Relaxed surfaces of Al2In2Pd7Pt (Pm)

Miller indices refer to the conventional cell with roughly a = 5.6 Å, b = 4.1 Å, c = 8.0 Å, beta = 90.1°. A slab's termination, or an adsorbate's site, needn't be the most stable one. Unless it was free, the lattice is the bulk crystal's, which may come from another functional.

A (013) slab with CO added as an adsorbate (Al8CIn8OPd28Pt4), relaxed in RPBE with the first 24 atoms held:
50
Lattice="5.7226 0 0 0.0133 15.0063 0 0 0 21.6599" pbc="T T F"
In 3.179 6.457 5.833
In 2.564 13.946 5.873
Pd 3.448 1.537 6.053
Pd 1.694 3.919 6.087
Pd 2.251 9.027 6.057
Pd 4.024 11.363 6.087
Pd 4.649 4.213 6.339
Pd 5.43 14.237 6.339
Pt 0.307 6.737 6.362
Al 5.462 9.244 6.439
Pd 1.07 11.701 6.356
Al 0.244 1.794 6.473
Pd 1.695 0.468 8.213
Pd 4.035 7.973 8.215
In 3.156 3.034 8.312
In 2.577 10.538 8.313
Pd 2.196 5.567 8.36
Pd 3.533 13.069 8.358
Pd 4.657 0.739 8.626
Pt 0.365 3.219 8.595
Al 5.365 5.724 8.601
Pd 5.359 10.709 8.573
Pd 1.075 8.26 8.653
Al 0.35 13.261 8.651
Pd 4.04 4.478 10.529
In 2.563 7.059 10.599
Pd 1.716 11.94 10.595
In 3.208 14.565 10.597
Pd 2.216 2.121 10.683
Pd 5.298 7.214 10.741
Pd 3.54 9.606 10.653
Pt 0.452 14.734 10.771
Al 5.357 2.212 10.897
Pd 1.123 4.767 10.926
Al 0.369 9.737 10.935
Pd 4.686 12.24 10.936
Pd 3.948 1.07 12.811
Pd 1.772 8.518 12.78
Al 0.386 6.272 12.925
Pd 2.323 13.63 12.949
Pd 5.315 3.741 13.044
Pd 3.494 6.101 12.957
In 3.218 11.022 13.034
Al 5.313 13.842 12.961
Pd 1.01 1.182 13.076
In 2.496 3.541 13.141
Pd 4.733 8.683 13.054
Pt 0.398 11.374 13.261
C 0.405 11.149 15.133
O 0.404 11.032 16.286
